Relaxed structures: P-3m1 Ti2O(01-11) on P63mc InN(10-10)

4 cells of Ti2O(01-11) on 3 of InN(10-10), with [2-1-10] along [0001]; the film is strained by −2.5% and −2.9% in the plane and +1.5% along its normal. The learned potential PET-MAD placed the film on the substrate, for up to three pairs of terminations. DFT then relaxed up to 6 Å on each side of the interface, with the rest of the substrate held and the rest of the film rigid, and the same atoms of each slab alone.

The interface (48 In, 48 N, 24 O and 48 Ti atoms), relaxed in r2SCAN+rVV10:
168
Lattice="0 5.723 0 -10.6212 0 0 0 0 50.4" pbc="T T F"
N -8.852 3.538 6.845
N -5.312 3.538 6.845
N -1.771 3.538 6.845
In -8.853 5.551 7.134
In -5.313 5.551 7.134
In -1.772 5.551 7.134
In -7.081 2.881 7.776
In -3.54 2.881 7.776
In 0 2.881 7.776
N -7.083 0.724 7.86
N -3.542 0.724 7.86
N -0.002 0.724 7.86
N -7.081 3.559 9.893
N -3.541 3.559 9.893
N -0.001 3.559 9.893
In -7.082 5.714 9.961
In -3.542 5.714 9.961
In -0.001 5.714 9.961
N -8.852 0.715 10.921
N -5.312 0.715 10.921
N -1.772 0.715 10.921
In -8.851 2.888 10.911
In -5.311 2.888 10.911
In -1.771 2.888 10.911
In -8.851 0.011 12.966
In -5.311 0.011 12.966
In -1.77 0.011 12.966
N -8.851 3.566 12.966
N -5.311 3.566 12.966
N -1.77 3.566 12.966
N -7.081 0.705 13.988
N -3.54 0.705 13.988
N 0 0.705 13.988
In -7.081 2.872 13.988
In -3.54 2.872 13.988
In 0 2.872 13.988
In -7.081 0.011 16.032
In -3.54 0.011 16.032
In 0 0.011 16.032
N -7.081 3.566 16.032
N -3.54 3.566 16.032
N 0 3.566 16.032
N -8.851 0.705 17.054
N -5.311 0.705 17.054
N -1.77 0.705 17.054
In -8.851 2.872 17.054
In -5.311 2.872 17.054
In -1.77 2.872 17.054
In -8.851 0.011 19.098
In -5.311 0.011 19.098
In -1.77 0.011 19.098
N -8.851 3.566 19.098
N -5.311 3.566 19.098
N -1.77 3.566 19.098
N -7.081 0.705 20.12
N -3.54 0.705 20.12
N 0 0.705 20.12
In -7.081 2.872 20.12
In -3.54 2.872 20.12
In 0 2.872 20.12
In -7.081 0.011 22.164
In -3.54 0.011 22.164
In 0 0.011 22.164
N -7.081 3.566 22.164
N -3.54 3.566 22.164
N 0 3.566 22.164
N -8.851 0.705 23.187
N -5.311 0.705 23.187
N -1.77 0.705 23.187
In -8.851 2.872 23.187
In -5.311 2.872 23.187
In -1.77 2.872 23.187
In -8.861 0.024 25.247
In -5.306 0.006 25.242
In -1.779 0.017 25.221
N -8.87 3.581 25.22
N -5.292 3.566 25.216
N -1.792 3.575 25.222
N -0.009 0.739 26.216
In -7.078 2.878 26.178
In -0.025 2.91 26.248
N -7.085 0.71 26.32
N -3.55 0.689 26.266
In -3.542 2.858 26.267
N -7.074 3.579 28.174
In -0.151 0.145 28.332
N -3.503 3.539 28.313
N -0.09 3.679 28.302
In -6.987 5.71 28.348
In -3.28 5.711 28.324
In -8.883 2.86 29.167
In -1.752 2.643 29.338
N -5.101 0.629 29.38
In -5.34 3.012 29.389
N -7.644 0.325 30.608
N -2.042 4.761 30.907
Ti -5.815 0.443 31.117
Ti -8.38 1.782 31.734
Ti -3.028 0.467 31.826
Ti -3.139 3.377 31.809
Ti -8.369 4.683 31.753
O -9.849 3.288 32.046
O -9.862 0.385 32.123
O -4.482 1.821 32.069
O -4.536 4.84 32.124
Ti -5.961 3.273 32.196
Ti -0.713 4.698 32.188
Ti -0.651 1.848 32.319
Ti -9.455 0.408 34.147
Ti -4.199 1.858 34.122
Ti -9.475 3.263 34.137
Ti -4.191 4.748 34.126
O -0.378 1.847 34.324
O -5.696 3.292 34.286
O -0.358 4.704 34.316
O -5.669 0.428 34.389
Ti -7.17 1.81 34.381
Ti -1.91 3.291 34.434
Ti -7.176 4.751 34.381
Ti -1.889 0.411 34.462
Ti -5.337 0.428 36.446
Ti -0.041 1.852 36.419
Ti -5.348 3.29 36.401
Ti -0.034 4.713 36.428
O -1.539 0.423 36.581
O -6.852 1.86 36.554
O -1.543 3.282 36.571
O -6.851 4.713 36.552
Ti -8.352 0.417 36.71
Ti -3.041 1.848 36.71
Ti -8.352 3.279 36.71
Ti -3.041 4.71 36.71
Ti -1.203 0.445 38.711
Ti -6.514 1.875 38.711
Ti -1.203 3.306 38.711
Ti -6.514 4.737 38.711
O -8.017 0.429 38.85
O -2.706 1.86 38.85
O -8.017 3.29 38.85
O -2.706 4.721 38.85
Ti -4.211 0.43 38.995
Ti -9.521 1.861 38.995
Ti -4.211 3.292 38.995
Ti -9.521 4.723 38.995
Ti -7.696 0.433 40.97
Ti -2.385 1.864 40.97
Ti -7.696 3.294 40.97
Ti -2.385 4.725 40.97
O -3.862 0.429 41.111
O -9.172 1.86 41.111
O -3.862 3.291 41.111
O -9.172 4.721 41.111
Ti -0.044 0.429 41.283
Ti -5.354 1.859 41.283
Ti -0.044 3.29 41.283
Ti -5.354 4.721 41.283
Ti -3.656 0.428 43.201
Ti -8.967 1.859 43.201
Ti -3.656 3.29 43.201
Ti -8.967 4.721 43.201
O -10.452 0.426 43.543
Ti -6.563 0.423 43.452
O -5.141 1.856 43.543
Ti -1.252 1.853 43.452
O -10.452 3.287 43.543
Ti -6.563 3.284 43.452
O -5.141 4.718 43.543
Ti -1.252 4.715 43.452

The strained slab of P-3m1 Ti2O(01-11) alone (24 O and 48 Ti atoms), relaxed in r2SCAN+rVV10:
72
Lattice="0 5.723 0 -10.6212 0 0 0 0 25.6" pbc="T T F"
O -9.754 0.415 6.931
O -4.443 1.846 6.931
O -9.754 3.277 6.932
O -4.443 4.708 6.931
Ti -2.997 0.416 7.021
Ti -8.308 1.847 7.021
Ti -2.997 3.277 7.022
Ti -8.308 4.708 7.022
Ti -5.889 0.415 7.333
Ti -0.578 1.846 7.333
Ti -5.889 3.277 7.333
Ti -0.578 4.708 7.333
Ti -9.524 0.416 9.21
Ti -4.214 1.847 9.21
Ti -9.524 3.277 9.21
Ti -4.214 4.708 9.21
O -5.703 0.415 9.411
O -0.393 1.846 9.411
O -5.703 3.277 9.411
O -0.393 4.707 9.411
Ti -1.903 0.414 9.544
Ti -7.214 1.845 9.544
Ti -1.903 3.276 9.544
Ti -7.214 4.707 9.544
Ti -5.356 0.417 11.515
Ti -0.046 1.848 11.515
Ti -5.356 3.279 11.515
Ti -0.046 4.71 11.515
O -1.554 0.416 11.666
O -6.864 1.846 11.666
O -1.554 3.277 11.666
O -6.864 4.708 11.666
Ti -8.37 0.409 11.804
Ti -3.06 1.84 11.804
Ti -8.37 3.27 11.804
Ti -3.06 4.701 11.804
Ti -1.222 0.436 13.805
Ti -6.532 1.867 13.805
Ti -1.222 3.298 13.805
Ti -6.532 4.728 13.805
O -8.035 0.42 13.944
O -2.724 1.851 13.944
O -8.035 3.282 13.944
O -2.724 4.713 13.944
Ti -4.229 0.422 14.088
Ti -9.54 1.853 14.088
Ti -4.229 3.283 14.088
Ti -9.54 4.714 14.088
Ti -7.714 0.424 16.063
Ti -2.404 1.855 16.063
Ti -7.714 3.286 16.063
Ti -2.404 4.717 16.063
O -3.88 0.421 16.205
O -9.191 1.851 16.205
O -3.88 3.282 16.205
O -9.191 4.713 16.205
Ti -0.062 0.42 16.377
Ti -5.373 1.851 16.377
Ti -0.062 3.282 16.377
Ti -5.373 4.712 16.377
Ti -3.675 0.42 18.294
Ti -8.986 1.851 18.294
Ti -3.675 3.281 18.294
Ti -8.986 4.712 18.294
Ti -6.581 0.414 18.545
Ti -1.271 1.845 18.545
Ti -6.581 3.276 18.545
Ti -1.271 4.706 18.545
O -10.471 0.417 18.637
O -5.16 1.848 18.637
O -10.471 3.279 18.637
O -5.16 4.709 18.637
